Relaxed point defects in Mo3Sn2O8 (R3m)

Each is one defect in a periodic cell, named by the atoms that it adds and removes. Nearby atoms may have rearranged, and its site needn't be the most stable one. Unless it was free, the lattice is the bulk crystal's, which may come from another functional.

Mo in place of one O atom (Mo13O31Sn8, charge +3, atomic moments summing to 2.7 μB), loosely relaxed in r2SCAN+rVV10:
52
Lattice="-5.6902 -3.2853 6.8337 0 6.5705 6.8337 -5.6902 3.2853 -6.8337" pbc="T T T"
Sn -5.632 3.308 -4.394
O -5.587 1.621 -1.376
O -7.059 4.207 -1.389
O -8.57 1.585 -1.164
O -4.288 4.078 -1.137
O -2.85 1.635 -0.924
O -5.656 6.535 -0.917
Mo -6.947 2.553 -0.395
Mo -4.426 2.484 0.04
Mo -5.748 4.747 0.048
O -8.536 3.35 0.89
O -4.294 0.781 1.085
O -1.403 0.811 1.124
O -2.884 3.23 1.115
O -7.097 5.737 1.097
O -4.298 5.72 1.104
O -5.663 8.222 1.129
O -9.634 0.979 1.218
O -5.981 3.068 1.358
Mo -7.831 1.853 1.967
Sn -5.854 -0.027 2.173
Sn -2.832 4.915 2.401
Sn -8.572 4.999 2.414
Sn -2.919 1.758 4.208
Sn -5.601 6.431 4.223
Sn -8.571 1.63 4.56
O -4.331 0.816 5.538
O -5.749 -1.679 5.631
O -2.815 3.302 5.644
O -1.416 5.727 5.649
O -7.117 0.78 5.678
O -8.542 3.328 5.664
O -9.98 5.735 5.68
O -4.228 5.726 5.662
O -7.045 5.754 5.687
O -5.68 3.278 5.881
Mo -4.458 -0.723 6.715
Mo -8.52 6.377 6.765
Mo -6.978 -0.764 6.898
Mo -5.683 1.466 6.857
Mo -9.808 4.178 6.93
Mo -7.25 4.17 6.892
Mo -4.079 4.176 6.859
Mo -1.546 4.196 6.885
Mo -2.809 6.369 6.88
O -4.273 2.449 7.896
O -7.101 2.451 7.912
O -5.658 4.84 7.971
O -5.616 -0.022 8.247
O -2.822 4.9 8.302
O -8.517 4.966 8.297
Sn -5.711 3.245 11.111

Mo in place of one O atom (Mo13O31Sn8, charge +1, atomic moments summing to 0.9 μB), loosely relaxed in r2SCAN+rVV10:
52
Lattice="-5.6902 -3.2853 6.8337 0 6.5705 6.8337 -5.6902 3.2853 -6.8337" pbc="T T T"
Sn -5.724 3.289 -4.443
O -5.614 1.603 -1.302
O -8.54 1.641 -1.189
O -4.294 4.087 -1.195
O -7.093 4.157 -1.246
O -2.825 1.625 -0.998
O -5.642 6.543 -0.937
Mo -6.939 2.482 -0.174
Mo -4.41 2.519 0.004
Mo -5.696 4.728 0.05
O -1.395 0.828 1.031
O -2.833 3.259 1.048
O -4.211 0.803 1.059
O -9.886 0.86 1.081
O -8.524 3.22 1.072
O -7.092 5.74 1.09
O -4.249 5.742 1.09
O -5.669 8.206 1.105
O -5.759 3.176 1.417
Mo -8.043 1.376 1.827
Sn -5.663 -0.011 2.292
Sn -2.803 4.905 2.366
Sn -8.549 4.966 2.387
Sn -2.809 1.687 4.246
Sn -5.582 6.51 4.209
Sn -8.599 1.688 4.455
O -5.712 -1.632 5.549
O -4.283 0.839 5.547
O -7.035 5.711 5.541
O -7.11 0.822 5.597
O -8.525 3.326 5.645
O -2.803 3.3 5.607
O -9.996 5.717 5.612
O -4.208 5.718 5.6
O -1.407 5.715 5.607
O -5.664 3.275 5.831
Mo -4.451 -0.711 6.704
Mo -8.459 6.419 6.67
Mo -6.965 -0.739 6.816
Mo -5.684 1.481 6.818
Mo -7.222 4.209 6.844
Mo -4.076 4.18 6.828
Mo -2.809 6.375 6.828
Mo -9.786 4.213 6.891
Mo -1.536 4.181 6.854
O -4.254 2.445 7.863
O -7.077 2.469 7.885
O -5.639 4.892 7.903
O -5.647 -0.019 8.207
O -2.815 4.916 8.268
O -8.467 5.045 8.255
Sn -5.696 3.237 11.082

Mo in place of one O atom (Mo13O31Sn8, charge +5, atomic moments summing to 0.9 μB), loosely relaxed in r2SCAN+rVV10:
52
Lattice="-5.6902 -3.2853 6.8337 0 6.5705 6.8337 -5.6902 3.2853 -6.8337" pbc="T T T"
Sn -5.86 3.173 -4.337
O -5.63 1.599 -1.241
O -4.295 4.078 -1.185
O -7.1 4.168 -1.246
O -8.491 1.629 -1.014
O -2.835 1.647 -0.965
O -5.657 6.558 -0.974
Mo -6.885 2.579 -0.183
Mo -4.367 2.507 0.025
Mo -5.73 4.815 0.054
O -2.839 3.257 1.044
O -4.264 5.74 1.04
O -4.25 0.821 1.112
O -1.41 0.81 1.079
O -8.511 3.22 1.138
O -7.091 5.743 1.081
O -5.675 8.188 1.081
O -9.859 0.861 1.167
O -5.693 3.274 1.386
Mo -8.227 1.502 1.904
Sn -5.88 0.095 2.063
Sn -2.847 4.908 2.393
Sn -8.535 5.116 2.502
Sn -2.872 1.716 4.219
Sn -5.589 6.486 4.223
Sn -8.492 1.619 4.587
O -5.708 -1.643 5.586
O -4.277 0.851 5.589
O -8.521 3.326 5.635
O -2.836 3.3 5.622
O -9.984 5.732 5.615
O -7.038 5.719 5.638
O -1.434 5.738 5.613
O -7.052 0.787 5.673
O -4.251 5.731 5.668
O -5.681 3.272 5.892
Mo -4.461 -0.699 6.707
Mo -8.506 6.321 6.711
Mo -1.56 4.197 6.829
Mo -2.811 6.371 6.847
Mo -6.949 -0.788 6.879
Mo -5.65 1.493 6.889
Mo -9.838 4.199 6.881
Mo -7.225 4.164 6.886
Mo -4.079 4.179 6.852
O -7.092 2.456 7.91
O -4.254 2.459 7.923
O -5.674 4.889 7.977
O -5.627 -0.035 8.235
O -2.799 4.911 8.27
O -8.536 4.96 8.254
Sn -5.738 3.26 11.056

Mo in place of one O atom (Mo13O31Sn8, charge -1, atomic moments summing to 0.7 μB), loosely relaxed in r2SCAN+rVV10:
52
Lattice="-5.6902 -3.2853 6.8337 0 6.5705 6.8337 -5.6902 3.2853 -6.8337" pbc="T T T"
Sn -5.713 3.231 -4.401
O -7.086 4.189 -1.358
O -5.606 1.605 -1.345
O -8.541 1.583 -1.184
O -4.276 4.082 -1.193
O -5.676 6.559 -0.966
O -2.821 1.639 -0.935
Mo -6.96 2.52 -0.248
Mo -4.437 2.519 0.017
Mo -5.721 4.729 0.002
O -8.483 3.489 0.954
O -4.3 0.804 1.064
O -1.423 0.812 1.122
O -2.864 3.247 1.093
O -4.275 5.719 1.08
O -7.069 5.777 1.085
O -5.679 8.186 1.1
O -9.927 0.767 1.152
O -5.836 3.174 1.397
Mo -8.09 1.651 1.791
Sn -5.79 -0.007 2.386
Sn -2.842 4.906 2.38
Sn -8.518 5.034 2.411
Sn -2.933 1.7 4.265
Sn -5.62 6.47 4.259
Sn -8.547 1.628 4.429
O -5.703 -1.632 5.633
O -4.318 0.812 5.575
O -8.521 3.299 5.632
O -2.842 3.311 5.646
O -7.053 5.708 5.61
O -4.222 5.726 5.632
O -1.434 5.749 5.642
O -7.097 0.801 5.665
O -9.97 5.723 5.653
O -5.66 3.27 5.868
Mo -4.353 -0.754 6.841
Mo -8.462 6.403 6.801
Mo -6.929 -0.746 6.89
Mo -5.661 1.451 6.872
Mo -9.788 4.174 6.876
Mo -7.25 4.173 6.879
Mo -4.101 4.2 6.885
Mo -1.558 4.202 6.864
Mo -2.835 6.393 6.895
O -7.094 2.452 7.931
O -4.276 2.491 7.935
O -5.673 4.903 7.934
O -5.613 -0.014 8.304
O -8.519 4.919 8.297
O -2.82 4.921 8.319
Sn -5.676 3.307 11.159

Mo in place of one Sn atom (Mo13O32Sn7, charge +2, atomic moments summing to 1.7 μB), loosely relaxed in r2SCAN+rVV10:
52
Lattice="-5.6902 -3.2853 6.8337 0 6.5705 6.8337 -5.6902 3.2853 -6.8337" pbc="T T T"
Mo -5.716 3.36 -4.973
O -5.692 1.665 -1.193
O -7.101 4.097 -1.183
O -4.282 4.097 -1.181
O -8.538 1.634 -0.948
O -2.848 1.633 -0.95
O -5.693 6.57 -0.945
Mo -6.959 2.55 0.041
Mo -4.426 2.55 0.041
Mo -5.692 4.753 0.045
O -7.126 0.81 1.084
O -4.257 0.81 1.082
O -8.555 3.27 1.089
O -2.829 3.275 1.086
O -7.109 5.775 1.09
O -4.27 5.772 1.09
O -9.874 0.845 1.24
O -5.686 8.198 1.191
O -1.538 0.87 1.262
O -5.693 3.284 1.469
Sn -5.693 -0.055 2.387
Sn -8.576 4.951 2.391
Sn -2.805 4.954 2.39
Sn -5.693 6.647 4.243
Sn -8.597 1.609 4.259
Sn -2.793 1.61 4.264
O -7.102 0.792 5.56
O -4.278 0.79 5.567
O -8.553 3.299 5.565
O -2.83 3.3 5.567
O -4.256 5.747 5.558
O -7.127 5.75 5.561
O -5.694 -1.696 5.748
O -9.981 5.767 5.72
O -1.397 5.773 5.729
O -5.69 3.269 5.784
Mo -6.986 -0.659 6.827
Mo -4.4 -0.665 6.829
Mo -5.691 1.488 6.813
Mo -9.756 4.148 6.832
Mo -1.627 4.148 6.832
Mo -7.245 4.174 6.802
Mo -4.136 4.174 6.807
Mo -8.452 6.365 6.821
Mo -2.935 6.363 6.821
O -7.103 2.464 7.834
O -4.276 2.463 7.839
O -5.69 4.906 7.841
O -8.469 4.895 8.247
O -5.695 0.069 8.255
O -2.915 4.898 8.252
Sn -5.692 3.285 11.164

Mo in place of one Sn atom (Mo13O32Sn7, charge +3, atomic moments summing to 0.8 μB), loosely relaxed in r2SCAN+rVV10:
52
Lattice="-5.6902 -3.2853 6.8337 0 6.5705 6.8337 -5.6902 3.2853 -6.8337" pbc="T T T"
Mo -5.693 3.304 -4.957
O -5.692 1.663 -1.178
O -7.101 4.097 -1.172
O -4.281 4.097 -1.168
O -8.542 1.637 -0.947
O -2.844 1.636 -0.95
O -5.693 6.566 -0.943
Mo -6.963 2.551 0.047
Mo -4.422 2.55 0.047
Mo -5.693 4.751 0.052
O -7.148 0.807 1.091
O -4.233 0.808 1.09
O -8.568 3.263 1.095
O -2.816 3.263 1.095
O -7.107 5.787 1.096
O -4.274 5.786 1.097
O -9.927 0.839 1.27
O -1.458 0.84 1.269
O -5.692 8.198 1.272
O -5.693 3.282 1.474
Sn -5.692 -0.052 2.391
Sn -8.584 4.955 2.4
Sn -2.803 4.954 2.401
Sn -8.614 1.601 4.252
Sn -2.774 1.601 4.252
Sn -5.694 6.652 4.25
O -7.107 0.799 5.544
O -4.278 0.799 5.547
O -4.246 5.75 5.543
O -7.139 5.75 5.546
O -8.554 3.304 5.55
O -2.831 3.303 5.55
O -5.691 -1.695 5.767
O -5.694 3.283 5.765
O -10.004 5.772 5.754
O -1.377 5.773 5.761
Mo -6.988 -0.635 6.811
Mo -4.397 -0.634 6.81
Mo -5.695 1.509 6.802
Mo -9.744 4.13 6.815
Mo -1.642 4.128 6.814
Mo -7.233 4.167 6.798
Mo -4.156 4.168 6.798
Mo -8.444 6.367 6.804
Mo -2.942 6.367 6.804
O -7.109 2.468 7.827
O -4.276 2.468 7.829
O -5.692 4.919 7.82
O -5.694 0.081 8.232
O -8.464 4.888 8.229
O -2.922 4.889 8.228
Sn -5.693 3.289 11.17

Mo in place of one Sn atom (Mo13O32Sn7, charge +1, atomic moments summing to 2.6 μB), loosely relaxed in r2SCAN+rVV10:
52
Lattice="-5.6902 -3.2853 6.8337 0 6.5705 6.8337 -5.6902 3.2853 -6.8337" pbc="T T T"
Mo -5.691 3.286 -4.814
O -5.692 1.665 -1.199
O -7.095 4.093 -1.197
O -4.286 4.094 -1.193
O -8.536 1.637 -0.956
O -2.85 1.638 -0.957
O -5.693 6.563 -0.959
Mo -6.961 2.551 0.04
Mo -4.425 2.551 0.04
Mo -5.693 4.752 0.04
O -7.126 0.819 1.082
O -4.257 0.82 1.081
O -8.544 3.282 1.084
O -2.84 3.282 1.084
O -7.113 5.762 1.079
O -4.27 5.762 1.08
O -5.691 8.157 1.149
O -9.907 0.85 1.154
O -1.477 0.851 1.157
O -5.694 3.287 1.469
Sn -5.693 -0.036 2.381
Sn -8.574 4.953 2.382
Sn -2.812 4.954 2.382
Sn -8.585 1.614 4.271
Sn -2.803 1.614 4.271
Sn -5.693 6.626 4.27
O -7.108 0.798 5.58
O -4.275 0.798 5.583
O -8.547 3.301 5.577
O -2.837 3.301 5.579
O -7.131 5.755 5.584
O -4.253 5.754 5.582
O -5.692 -1.659 5.691
O -9.974 5.756 5.677
O -1.408 5.757 5.684
O -5.694 3.28 5.802
Mo -6.979 -0.69 6.842
Mo -4.406 -0.69 6.842
Mo -5.694 1.482 6.815
Mo -9.775 4.164 6.837
Mo -7.255 4.188 6.814
Mo -4.134 4.187 6.815
Mo -1.61 4.162 6.838
Mo -8.496 6.381 6.838
Mo -2.891 6.382 6.838
O -7.103 2.472 7.85
O -4.282 2.471 7.854
O -5.693 4.914 7.861
O -5.694 0.052 8.262
O -8.497 4.904 8.263
O -2.889 4.905 8.262
Sn -5.694 3.293 11.153

Sn in place of one O atom (Mo12O31Sn9, charge +2), loosely relaxed in r2SCAN+rVV10:
52
Lattice="-5.6902 -3.2853 6.8337 0 6.5705 6.8337 -5.6902 3.2853 -6.8337" pbc="T T T"
Sn -5.684 3.257 -4.516
O -5.692 1.686 -1.222
O -7.089 4.092 -1.221
O -4.298 4.091 -1.217
O -8.538 1.643 -0.995
O -2.848 1.641 -0.987
O -5.694 6.577 -0.99
Mo -6.97 2.552 0.011
Mo -4.418 2.55 0.015
Mo -5.695 4.768 0.011
O -9.931 0.828 1.04
O -1.451 0.824 1.049
O -5.693 8.177 0.996
O -7.128 0.833 1.061
O -4.259 0.835 1.066
O -8.541 3.273 1.064
O -2.845 3.273 1.066
O -7.107 5.76 1.056
O -4.277 5.759 1.052
O -5.693 3.299 1.433
Sn -5.696 0.063 2.393
Sn -8.491 4.905 2.388
Sn -2.898 4.906 2.388
Sn -8.611 1.589 4.284
Sn -2.786 1.601 4.288
Sn -5.688 6.66 4.292
Sn -5.75 3.288 4.395
O -5.694 -1.627 5.634
O -7.124 0.795 5.62
O -4.266 0.801 5.621
O -8.52 3.283 5.606
O -2.866 3.283 5.612
O -9.924 5.734 5.601
O -1.462 5.735 5.61
O -7.115 5.762 5.622
O -4.269 5.769 5.626
Mo -6.974 -0.717 6.84
Mo -4.413 -0.718 6.838
Mo -9.783 4.178 6.817
Mo -1.604 4.179 6.822
Mo -8.517 6.398 6.826
Mo -2.87 6.397 6.835
Mo -5.692 1.513 6.905
Mo -7.214 4.167 6.913
Mo -4.174 4.166 6.906
O -7.104 2.47 7.935
O -4.284 2.471 7.94
O -5.694 4.925 7.956
O -5.693 -0.007 8.273
O -8.548 4.939 8.262
O -2.846 4.935 8.265
Sn -5.698 3.293 11.13

Sn in place of one O atom (Mo12O31Sn9, charge +4), loosely relaxed in r2SCAN+rVV10:
52
Lattice="-5.6902 -3.2853 6.8337 0 6.5705 6.8337 -5.6902 3.2853 -6.8337" pbc="T T T"
Sn -5.729 3.317 -4.416
O -7.101 4.188 -1.294
O -5.687 1.619 -1.248
O -4.359 4.082 -1.231
O -8.56 1.648 -1.106
O -2.856 1.654 -0.985
O -5.728 6.591 -0.927
Mo -6.955 2.637 -0.218
Mo -4.439 2.523 0.023
Mo -5.732 4.796 0.052
O -2.876 3.296 1.012
O -4.267 0.83 1.075
O -1.446 0.844 1.089
O -9.792 0.855 1.134
O -8.488 3.13 1.14
O -7.134 5.75 1.105
O -4.277 5.754 1.06
O -5.693 8.236 1.11
O -5.798 3.238 1.374
Sn -7.853 1.241 2.066
Sn -8.585 4.95 2.418
Sn -2.82 4.917 2.371
Sn -4.759 -0.543 2.613
Sn -2.894 1.798 4.243
Sn -5.624 6.537 4.193
Sn -8.572 1.66 4.642
O -10.027 5.696 5.542
O -5.705 -1.667 5.645
O -7.05 0.785 5.583
O -4.252 0.847 5.64
O -8.561 3.367 5.607
O -4.244 5.741 5.589
O -7.094 5.753 5.572
O -2.834 3.334 5.651
O -1.447 5.726 5.658
O -5.698 3.288 5.842
Mo -8.604 6.342 6.609
Mo -4.446 -0.71 6.769
Mo -4.139 4.203 6.82
Mo -2.861 6.42 6.824
Mo -6.966 -0.75 6.869
Mo -5.679 1.487 6.87
Mo -9.865 4.202 6.885
Mo -7.243 4.226 6.852
Mo -1.597 4.212 6.917
O -7.129 2.49 7.849
O -4.292 2.482 7.913
O -5.703 4.933 7.902
O -8.541 5.046 8.204
O -5.66 -0.011 8.265
O -2.966 5.007 8.342
Sn -5.84 3.256 11.077

Sn in place of one O atom (Mo12O31Sn9, charge -2), loosely relaxed in r2SCAN+rVV10:
52
Lattice="-5.6902 -3.2853 6.8337 0 6.5705 6.8337 -5.6902 3.2853 -6.8337" pbc="T T T"
Sn -5.694 3.285 -4.498
O -5.691 1.671 -1.055
O -8.561 1.624 -1.002
O -2.829 1.625 -1.004
O -7.1 4.094 -1.048
O -4.285 4.092 -1.037
O -5.694 6.581 -0.996
Mo -6.994 2.533 0.166
Mo -4.393 2.525 0.168
Mo -5.699 4.787 0.165
O -9.976 0.814 1.015
O -1.41 0.815 1.018
O -5.692 8.233 1.019
O -7.194 0.729 1.09
O -4.192 0.729 1.095
O -8.66 3.266 1.089
O -2.728 3.262 1.093
O -7.156 5.865 1.097
O -4.234 5.864 1.096
Sn -5.698 0.047 2.411
Sn -8.505 4.905 2.414
Sn -2.886 4.908 2.408
Sn -5.692 3.303 2.544
Sn -8.625 1.597 4.329
Sn -2.782 1.61 4.32
Sn -5.692 6.656 4.32
O -5.695 -1.631 5.543
O -9.954 5.738 5.544
O -1.431 5.741 5.547
O -7.105 0.806 5.569
O -4.281 0.807 5.573
O -8.54 3.3 5.575
O -2.846 3.3 5.578
O -7.128 5.743 5.574
O -4.256 5.743 5.574
O -5.692 3.283 5.834
Mo -6.955 -0.736 6.808
Mo -4.434 -0.737 6.808
Mo -5.694 1.473 6.82
Mo -9.808 4.203 6.807
Mo -7.263 4.194 6.823
Mo -4.124 4.195 6.827
Mo -1.58 4.205 6.809
Mo -8.547 6.387 6.804
Mo -2.84 6.389 6.805
O -7.111 2.469 7.845
O -4.276 2.468 7.849
O -5.693 4.925 7.858
O -5.695 -0.008 8.243
O -8.552 4.935 8.243
O -2.835 4.938 8.245
Sn -5.692 3.291 11.058

Sn in place of one O atom (Mo12O31Sn9, charge -4), loosely relaxed in r2SCAN+rVV10:
52
Lattice="-5.6902 -3.2853 6.8337 0 6.5705 6.8337 -5.6902 3.2853 -6.8337" pbc="T T T"
Sn -5.76 3.298 -4.508
O -7.093 4.089 -1.274
O -5.714 1.65 -1.223
O -4.3 4.043 -1.237
O -5.69 6.555 -1.078
O -2.889 1.646 -1.041
O -8.522 1.643 -0.89
Mo -5.682 4.737 -0.026
Mo -6.957 2.523 0.125
Mo -4.451 2.533 0.055
O -1.431 0.834 0.969
O -10.056 0.859 1.026
O -8.611 3.316 1.046
O -7.118 5.788 0.992
O -4.285 5.762 1.043
O -5.727 8.215 0.991
O -4.139 0.765 1.086
O -2.85 3.279 1.062
O -5.66 3.409 1.484
Sn -7.047 0.757 2.289
Sn -2.837 4.937 2.338
Sn -8.547 4.971 2.307
Sn -4.677 -0.515 2.821
Sn -2.763 1.614 4.238
Sn -8.804 1.79 4.173
Sn -5.777 6.63 4.299
O -5.717 -1.578 5.483
O -4.325 0.844 5.502
O -2.855 3.318 5.499
O -9.945 5.735 5.541
O -4.266 5.75 5.505
O -1.443 5.744 5.494
O -7.215 0.89 5.559
O -8.506 3.316 5.622
O -7.16 5.777 5.596
O -5.726 3.33 5.788
Mo -1.572 4.195 6.743
Mo -2.853 6.405 6.75
Mo -6.995 -0.684 6.761
Mo -4.47 -0.691 6.818
Mo -5.748 1.483 6.757
Mo -9.8 4.2 6.801
Mo -4.134 4.201 6.755
Mo -7.269 4.255 6.877
Mo -8.526 6.42 6.957
O -4.273 2.469 7.808
O -7.099 2.493 7.894
O -5.588 4.855 7.9
O -5.751 0.046 8.213
O -2.839 4.935 8.193
O -8.639 4.855 8.311
Sn -5.638 3.281 11.077

Sn in place of one O atom (Mo12O31Sn9, charge +1, atomic moments summing to 0.6 μB), loosely relaxed in r2SCAN+rVV10:
52
Lattice="-5.6902 -3.2853 6.8337 0 6.5705 6.8337 -5.6902 3.2853 -6.8337" pbc="T T T"
Sn -5.692 3.31 -4.478
O -5.694 1.689 -1.229
O -7.097 4.112 -1.196
O -4.294 4.111 -1.197
O -8.539 1.643 -0.992
O -2.849 1.642 -0.987
O -5.696 6.581 -0.949
Mo -6.97 2.561 0.011
Mo -4.42 2.562 0.012
Mo -5.695 4.763 0.032
O -9.938 0.836 1.047
O -7.127 0.828 1.056
O -4.262 0.829 1.058
O -1.449 0.835 1.051
O -8.542 3.269 1.071
O -2.846 3.27 1.071
O -7.107 5.763 1.098
O -4.282 5.763 1.097
O -5.695 8.201 1.063
O -5.695 3.288 1.44
Sn -5.698 0.019 2.36
Sn -8.522 4.902 2.398
Sn -2.868 4.905 2.394
Sn -5.696 3.125 4.214
Sn -8.596 1.646 4.259
Sn -2.791 1.65 4.258
Sn -5.693 6.633 4.301
O -5.694 -1.624 5.62
O -7.125 0.804 5.611
O -4.263 0.807 5.613
O -8.577 3.29 5.636
O -2.812 3.289 5.639
O -9.946 5.736 5.627
O -1.441 5.736 5.634
O -7.137 5.757 5.605
O -4.251 5.759 5.606
Mo -6.97 -0.715 6.833
Mo -4.418 -0.715 6.832
Mo -8.526 6.397 6.837
Mo -2.865 6.395 6.843
Mo -5.692 1.499 6.886
Mo -9.803 4.19 6.862
Mo -7.245 4.164 6.862
Mo -4.145 4.164 6.864
Mo -1.59 4.191 6.867
O -7.099 2.472 7.902
O -4.288 2.471 7.911
O -5.694 4.912 7.89
O -5.695 -0.006 8.273
O -8.516 4.935 8.275
O -2.876 4.934 8.282
Sn -5.697 3.279 11.14

Sn in place of one O atom (Mo12O31Sn9, charge -1, atomic moments summing to 0.8 μB), loosely relaxed in r2SCAN+rVV10:
52
Lattice="-5.6902 -3.2853 6.8337 0 6.5705 6.8337 -5.6902 3.2853 -6.8337" pbc="T T T"
Sn -5.699 3.284 -4.498
O -7.091 4.087 -1.101
O -8.55 1.623 -1.008
O -2.839 1.636 -0.99
O -5.688 1.681 -1.041
O -4.288 4.094 -1.018
O -5.689 6.573 -1.005
Mo -7.016 2.551 0.139
Mo -5.728 4.794 0.141
Mo -4.392 2.528 0.2
O -9.974 0.821 1.021
O -1.414 0.814 1.014
O -5.7 8.227 1.017
O -4.198 0.723 1.091
O -7.188 0.763 1.118
O -8.642 3.268 1.094
O -2.726 3.268 1.099
O -7.154 5.85 1.085
O -4.259 5.845 1.124
Sn -5.682 -0.032 2.387
Sn -8.539 4.929 2.409
Sn -2.815 4.936 2.379
Sn -5.68 3.267 2.582
Sn -8.652 1.591 4.348
Sn -2.791 1.608 4.29
Sn -5.709 6.692 4.337
O -1.431 5.742 5.536
O -5.691 -1.631 5.55
O -7.108 0.807 5.573
O -4.278 0.808 5.57
O -8.547 3.298 5.593
O -2.844 3.295 5.566
O -9.949 5.737 5.567
O -4.262 5.749 5.566
O -7.132 5.752 5.593
O -5.698 3.285 5.832
Mo -6.955 -0.737 6.807
Mo -4.429 -0.737 6.805
Mo -5.688 1.474 6.808
Mo -9.813 4.197 6.824
Mo -7.266 4.197 6.82
Mo -4.121 4.192 6.803
Mo -1.577 4.206 6.792
Mo -8.547 6.393 6.824
Mo -2.838 6.39 6.793
O -4.277 2.473 7.844
O -7.101 2.472 7.858
O -5.692 4.911 7.86
O -5.687 -0.005 8.232
O -2.834 4.933 8.221
O -8.547 4.932 8.254
Sn -5.674 3.29 11.074

Sn in place of one Mo atom (Mo11O32Sn9, charge -2), loosely relaxed in r2SCAN+rVV10:
52
Lattice="-5.6902 -3.2853 6.8337 0 6.5705 6.8337 -5.6902 3.2853 -6.8337" pbc="T T T"
Sn -5.78 3.313 -4.501
O -5.651 1.66 -1.234
O -7.09 4.058 -1.202
O -4.311 4.112 -1.244
O -2.879 1.657 -1.052
O -8.381 1.548 -1.002
O -5.682 6.565 -0.976
Sn -9.868 2.409 0.038
Mo -4.403 2.569 0.022
Mo -5.686 4.751 0.036
Mo -6.862 2.527 0.068
O -1.456 0.866 0.995
O -7.058 0.792 1.114
O -4.241 0.831 1.05
O -2.877 3.326 1.092
O -7.119 5.768 1.055
O -4.296 5.765 1.09
O -5.705 8.213 1.065
O -9.868 0.709 1.168
O -8.389 3.262 1.16
O -5.631 3.297 1.492
Sn -8.595 4.989 2.327
Sn -5.613 -0.042 2.373
Sn -2.908 4.955 2.427
Sn -8.681 1.734 4.222
Sn -5.721 6.581 4.307
Sn -2.896 1.578 4.375
O -7.215 0.891 5.44
O -8.565 3.315 5.595
O -2.83 3.307 5.56
O -7.114 5.699 5.59
O -4.248 5.738 5.56
O -1.433 5.724 5.553
O -9.92 5.751 5.644
O -5.682 -1.593 5.679
O -4.301 0.8 5.701
O -5.709 3.313 5.776
Mo -7.075 -0.592 6.757
Mo -5.873 1.505 6.763
Mo -4.12 4.191 6.81
Mo -1.583 4.206 6.827
Mo -2.836 6.409 6.812
Mo -9.797 4.191 6.873
Mo -7.268 4.168 6.863
Mo -8.467 6.32 6.903
O -4.327 2.486 7.845
O -7.166 2.473 7.946
O -5.679 4.905 7.884
O -5.604 -0.048 8.088
O -8.511 4.871 8.332
O -2.847 4.938 8.257
Sn -5.652 3.36 11.2

Sn in place of one Mo atom (Mo11O32Sn9, charge -1, atomic moments summing to 0.9 μB), loosely relaxed in r2SCAN+rVV10:
52
Lattice="-5.6902 -3.2853 6.8337 0 6.5705 6.8337 -5.6902 3.2853 -6.8337" pbc="T T T"
Sn -5.787 3.31 -4.5
O -5.654 1.66 -1.213
O -7.095 4.065 -1.174
O -4.307 4.119 -1.216
O -2.891 1.646 -1.067
O -8.386 1.552 -0.998
O -5.681 6.563 -0.989
Sn -9.876 2.417 0.041
Mo -4.387 2.563 0.019
Mo -5.687 4.759 0.03
Mo -6.874 2.526 0.066
O -4.239 0.828 1.037
O -1.465 0.857 0.993
O -7.056 0.788 1.108
O -2.885 3.315 1.105
O -7.112 5.772 1.05
O -4.303 5.768 1.09
O -5.706 8.207 1.056
O -9.863 0.704 1.163
O -8.382 3.259 1.168
O -5.63 3.298 1.477
Sn -8.594 4.999 2.332
Sn -5.609 -0.045 2.378
Sn -2.901 4.95 2.431
Sn -8.675 1.728 4.217
Sn -5.722 6.583 4.302
Sn -2.905 1.571 4.363
O -7.22 0.889 5.447
O -8.566 3.307 5.624
O -2.832 3.307 5.564
O -7.11 5.703 5.624
O -4.257 5.742 5.577
O -1.434 5.727 5.557
O -5.682 -1.603 5.682
O -4.292 0.801 5.698
O -9.913 5.75 5.662
O -5.707 3.325 5.763
Mo -7.08 -0.6 6.746
Mo -5.865 1.514 6.756
Mo -4.12 4.182 6.802
Mo -1.58 4.203 6.815
Mo -2.832 6.411 6.802
Mo -9.809 4.188 6.867
Mo -7.257 4.154 6.861
Mo -8.471 6.332 6.904
O -4.318 2.496 7.84
O -5.68 4.905 7.874
O -7.158 2.49 7.959
O -5.612 -0.042 8.079
O -2.844 4.935 8.242
O -8.516 4.869 8.315
Sn -5.65 3.374 11.19
